Relaxed structures: F-43m GaAs(110) on P63/m Si3N4(10-10)

4 cells of GaAs(110) on 4 of Si3N4(10-10), with [1-10] along [1-213]; the film is strained by +1.8% and −4.0% in the plane and +1.3% along its normal. The learned potential PET-MAD placed the film on the substrate, for up to three pairs of terminations. DFT then relaxed up to 6 Å on each side of the interface, with the rest of the substrate held and the rest of the film rigid, and the same atoms of each slab alone.

The interface (48 As, 48 Ga, 96 N and 72 Si atoms), relaxed in r2SCAN+rVV10:
264
Lattice="2.9027 7.5971 0 -8.7082 7.5971 0 0 0 56" pbc="T T F"
N -3.626 3.792 6.777
N -0.723 3.792 6.777
N -6.529 11.389 6.777
N -3.626 11.389 6.777
N -6.533 6.566 6.895
N -3.63 6.566 6.895
N -0.727 6.566 6.895
N 2.176 6.566 6.895
Si -7.984 7.366 6.956
Si -5.082 7.366 6.956
Si -2.179 7.366 6.956
Si 0.724 7.366 6.956
N -7.983 8.987 7.078
N -5.08 8.987 7.078
N -2.178 8.987 7.078
N 0.725 8.987 7.078
Si -0.726 2.332 7.483
Si -6.531 9.929 7.483
Si -3.629 9.929 7.483
Si -0.726 9.929 7.483
Si -3.628 5.009 7.851
Si -0.725 5.009 7.851
Si -6.53 12.606 7.851
Si -3.628 12.606 7.851
N -5.079 5.274 8.806
N -2.177 5.274 8.806
N 0.726 5.274 8.806
N -5.079 12.871 8.806
N -0.725 2.349 9.24
N -6.531 9.946 9.24
N -3.628 9.946 9.24
N -0.725 9.946 9.24
Si -2.177 2.409 10.182
Si 0.726 2.409 10.182
Si -5.079 10.006 10.182
Si -2.177 10.006 10.182
Si -5.081 5.399 10.542
Si -2.179 5.399 10.542
Si 0.724 5.399 10.542
Si -5.081 12.996 10.542
N -6.533 6.233 10.985
N -3.63 6.233 10.985
N -0.728 6.233 10.985
N 2.175 6.233 10.985
N -2.177 3.803 11.206
N 0.725 3.803 11.206
N -7.983 8.612 11.201
N -5.08 8.612 11.201
N -2.177 8.612 11.201
N 0.725 8.612 11.201
N -5.08 11.4 11.206
N -2.177 11.4 11.206
Si -6.531 7.812 11.693
Si -3.628 7.812 11.693
Si -0.726 7.812 11.693
Si 2.177 7.812 11.693
Si -2.177 3.583 12.929
Si 0.726 3.583 12.929
Si -5.08 11.18 12.929
Si -2.177 11.18 12.929
N -0.726 2.776 13.428
N -6.531 7.597 13.408
N -3.628 7.597 13.408
N -0.726 7.597 13.408
N 2.177 7.597 13.408
N -6.531 10.373 13.428
N -3.628 10.373 13.428
N -0.726 10.373 13.428
N -5.08 5.169 13.629
N -2.177 5.169 13.629
N 0.726 5.169 13.629
N -5.08 12.766 13.629
Si -6.531 6.005 14.079
Si -3.628 6.005 14.079
Si -0.726 6.005 14.079
Si 2.177 6.005 14.079
Si -0.726 1.377 14.451
Si -6.531 8.974 14.451
Si -3.628 8.974 14.451
Si -0.726 8.974 14.451
N -7.983 9.003 15.4
N -5.08 9.003 15.4
N -2.177 9.003 15.4
N 0.726 9.003 15.4
N -6.531 6.191 15.802
N -3.628 6.191 15.802
N -0.726 6.191 15.802
N 2.177 6.191 15.802
Si -5.08 6.22 16.75
Si -2.177 6.22 16.75
Si 0.726 6.22 16.75
Si -5.08 13.817 16.75
Si -7.983 9.189 17.123
Si -5.08 9.189 17.123
Si -2.177 9.189 17.123
Si 0.726 9.189 17.123
N -0.726 2.428 17.572
N -6.531 10.025 17.572
N -3.628 10.025 17.572
N -0.726 10.025 17.572
N -5.08 4.821 17.773
N -2.177 4.821 17.773
N 0.726 4.821 17.773
N -7.983 7.597 17.794
N -5.08 7.597 17.794
N -2.177 7.597 17.794
N 0.726 7.597 17.794
N -5.08 12.418 17.773
Si -3.628 4.014 18.273
Si -0.726 4.014 18.273
Si -6.531 11.611 18.273
Si -3.628 11.611 18.273
Si -7.983 7.382 19.508
Si -5.08 7.382 19.508
Si -2.177 7.382 19.508
Si 0.726 7.382 19.508
N -3.634 3.81 19.975
N -0.731 3.803 19.989
N -6.53 6.577 20.013
N -3.624 6.577 20.022
N -0.73 6.575 20.034
N 2.177 6.574 20.006
N -6.527 11.393 19.976
N -3.623 11.41 19.977
N -7.986 8.966 20.213
N -5.092 8.973 20.203
N -2.175 8.977 20.176
N 0.734 8.97 20.205
Si -3.63 9.811 20.621
Si -0.723 9.813 20.623
Si -0.721 2.214 20.666
Si -6.542 9.811 20.661
Si -3.631 5.168 21.046
Si -6.519 12.765 21.018
Si -3.619 12.775 21.043
Si -0.742 5.165 21.058
N -2.203 5.14 22.027
N -5.07 5.224 22.005
N 0.743 5.168 21.967
N -5.079 12.799 21.979
N -3.628 10.029 22.317
N -0.714 10.041 22.327
N -0.717 2.432 22.39
N -6.564 10.066 22.382
Si -2.167 10.024 23.249
Si -2.195 2.377 23.299
Si -5.078 10.03 23.268
Si 0.716 2.446 23.376
Si 0.745 5.307 23.677
Si -5.072 12.868 23.719
Si -2.196 5.184 23.789
Si -5.077 5.278 23.752
N -5.066 8.469 24.023
N -2.152 8.474 24.031
N -0.741 6.062 24.05
N 0.701 8.447 24.115
N -6.539 6.123 24.185
N 2.193 6.118 24.175
N -7.992 8.54 24.229
N -3.618 6.092 24.317
N -5.039 11.306 24.402
N -2.212 11.29 24.382
N -2.205 3.599 24.496
N 0.741 3.786 24.491
Si -0.764 7.673 24.639
Si -3.599 7.793 24.624
Si 2.169 7.738 24.685
Si -6.508 7.772 24.693
Ga -3.617 11.097 25.681
Ga -1.795 2.983 26.327
As 0.314 4.198 26.344
Ga -0.375 6.794 26.811
As -3.751 8.881 26.774
As 1.705 8.112 26.938
Ga -5.983 7.791 26.975
As -6.017 5.277 27.362
Ga -7.098 11.153 28.425
As -3.122 2.951 28.517
Ga -2.19 8.998 28.644
Ga -3.947 5.181 28.792
As -1.795 6.591 28.765
As -5.11 12.687 28.789
Ga -5.841 15.031 28.93
As -6.782 8.799 28.954
As 0.274 3.942 30.617
Ga -1.828 2.591 30.659
As -3.371 9.686 30.719
Ga -0.446 6.252 30.763
As 1.482 7.774 30.842
Ga -5.373 8.31 30.834
Ga -3.982 12.051 30.839
As -4.937 5.91 30.857
As -3.099 3.023 32.796
Ga -3.638 5.402 32.796
As -1.648 6.822 32.796
As -6.728 8.721 32.796
Ga -2.187 9.2 32.796
Ga -7.266 11.1 32.796
As -5.276 12.52 32.796
Ga -5.815 14.898 32.796
Ga -1.824 2.553 34.82
As 0.166 3.973 34.82
As -4.913 5.872 34.82
Ga -0.373 6.351 34.82
As 1.618 7.771 34.82
Ga -5.452 8.251 34.82
As -3.462 9.671 34.82
Ga -4.001 12.049 34.82
As -3.099 3.023 36.844
Ga -3.638 5.402 36.844
As -1.648 6.822 36.844
As -6.728 8.721 36.844
Ga -2.187 9.2 36.844
Ga -7.266 11.1 36.844
As -5.276 12.52 36.844
Ga -5.815 14.898 36.844
Ga -1.824 2.553 38.867
As 0.166 3.973 38.868
As -4.913 5.872 38.868
Ga -0.373 6.351 38.867
As 1.618 7.771 38.868
Ga -5.452 8.251 38.867
As -3.462 9.671 38.868
Ga -4.001 12.049 38.867
As -3.099 3.023 40.891
Ga -3.638 5.402 40.891
As -1.648 6.822 40.891
As -6.728 8.721 40.891
Ga -2.187 9.2 40.891
Ga -7.266 11.1 40.891
As -5.276 12.52 40.891
Ga -5.815 14.898 40.891
Ga -1.824 2.553 42.915
As 0.166 3.973 42.915
As -4.913 5.872 42.915
Ga -0.373 6.351 42.915
As 1.618 7.771 42.915
Ga -5.452 8.251 42.915
As -3.462 9.671 42.915
Ga -4.001 12.049 42.915
Ga -3.622 5.396 44.918
Ga -2.171 9.195 44.918
Ga -7.251 11.094 44.918
Ga -5.799 14.892 44.918
As -3.075 3.014 44.957
As -1.623 6.813 44.957
As -6.703 8.712 44.957
As -5.252 12.511 44.957
As 0.167 3.97 46.939
As -4.913 5.869 46.939
As 1.618 7.768 46.939
As -3.461 9.667 46.939
Ga -1.835 2.552 47.049
Ga -0.384 6.351 47.049
Ga -5.464 8.25 47.049
Ga -4.012 12.049 47.049
Ga -3.249 5.259 48.578
Ga -1.797 9.058 48.578
Ga -6.877 10.957 48.578
Ga -5.426 14.755 48.578
As -2.891 2.946 49.244
As -1.44 6.745 49.244
As -6.519 8.644 49.244
As -5.068 12.443 49.244

The strained slab of F-43m GaAs(110) alone (48 As and 48 Ga atoms), relaxed in r2SCAN+rVV10:
96
Lattice="2.9027 7.5971 0 -8.7082 7.5971 0 0 0 35.84" pbc="T T F"
As 0.349 3.905 6.524
As -4.732 5.805 6.524
As 1.799 7.704 6.524
As -3.28 9.603 6.524
Ga -1.457 2.417 7.196
Ga -0.006 6.215 7.196
Ga -5.085 8.114 7.196
Ga -3.634 11.912 7.196
Ga -3.67 5.418 8.719
Ga -2.218 9.216 8.719
Ga -7.298 11.116 8.719
Ga -5.847 14.914 8.719
As -3.114 3.033 8.834
As -1.663 6.832 8.834
As -6.742 8.731 8.834
As -5.291 12.53 8.834
As 0.177 3.975 10.809
As -4.903 5.875 10.809
As 1.628 7.774 10.809
As -3.452 9.673 10.809
Ga -1.823 2.558 10.858
Ga -0.371 6.357 10.858
Ga -5.451 8.256 10.858
Ga -4 12.055 10.858
As -3.112 3.035 12.859
Ga -3.651 5.413 12.859
As -1.661 6.833 12.859
As -6.74 8.733 12.859
Ga -2.2 9.212 12.859
Ga -7.279 11.111 12.859
As -5.289 12.531 12.859
Ga -5.828 14.91 12.859
Ga -1.837 2.564 14.883
As 0.154 3.984 14.883
As -4.926 5.884 14.883
Ga -0.385 6.363 14.883
As 1.605 7.783 14.883
Ga -5.465 8.262 14.883
As -3.475 9.682 14.883
Ga -4.014 12.061 14.883
As -3.112 3.035 16.907
Ga -3.651 5.413 16.907
As -1.661 6.833 16.907
As -6.74 8.733 16.907
Ga -2.2 9.212 16.907
Ga -7.279 11.111 16.907
As -5.289 12.531 16.907
Ga -5.828 14.91 16.907
Ga -1.837 2.564 18.93
As 0.154 3.984 18.931
As -4.926 5.884 18.931
Ga -0.385 6.363 18.93
As 1.605 7.783 18.931
Ga -5.465 8.262 18.93
As -3.475 9.682 18.931
Ga -4.014 12.061 18.93
As -3.112 3.035 20.954
Ga -3.651 5.413 20.954
As -1.661 6.833 20.954
As -6.74 8.733 20.954
Ga -2.2 9.212 20.954
Ga -7.279 11.111 20.954
As -5.289 12.531 20.954
Ga -5.828 14.91 20.954
Ga -1.837 2.564 22.978
As 0.154 3.984 22.978
As -4.926 5.884 22.978
Ga -0.385 6.363 22.978
As 1.605 7.783 22.978
Ga -5.465 8.262 22.978
As -3.475 9.682 22.978
Ga -4.014 12.061 22.978
As -3.087 3.026 25.02
Ga -3.635 5.408 24.981
As -1.636 6.825 25.02
As -6.716 8.724 25.02
Ga -2.184 9.206 24.981
Ga -7.264 11.105 24.981
As -5.264 12.522 25.02
Ga -5.812 14.904 24.981
As 0.154 3.981 27.002
As -4.926 5.88 27.002
As 1.605 7.78 27.002
As -3.474 9.679 27.002
Ga -1.848 2.564 27.112
Ga -0.397 6.363 27.112
Ga -5.477 8.262 27.112
Ga -4.025 12.06 27.112
Ga -3.262 5.271 28.64
Ga -1.81 9.069 28.64
Ga -6.89 10.969 28.64
Ga -5.439 14.767 28.64
As -2.904 2.958 29.307
As -1.452 6.756 29.307
As -6.532 8.656 29.307
As -5.081 12.454 29.307
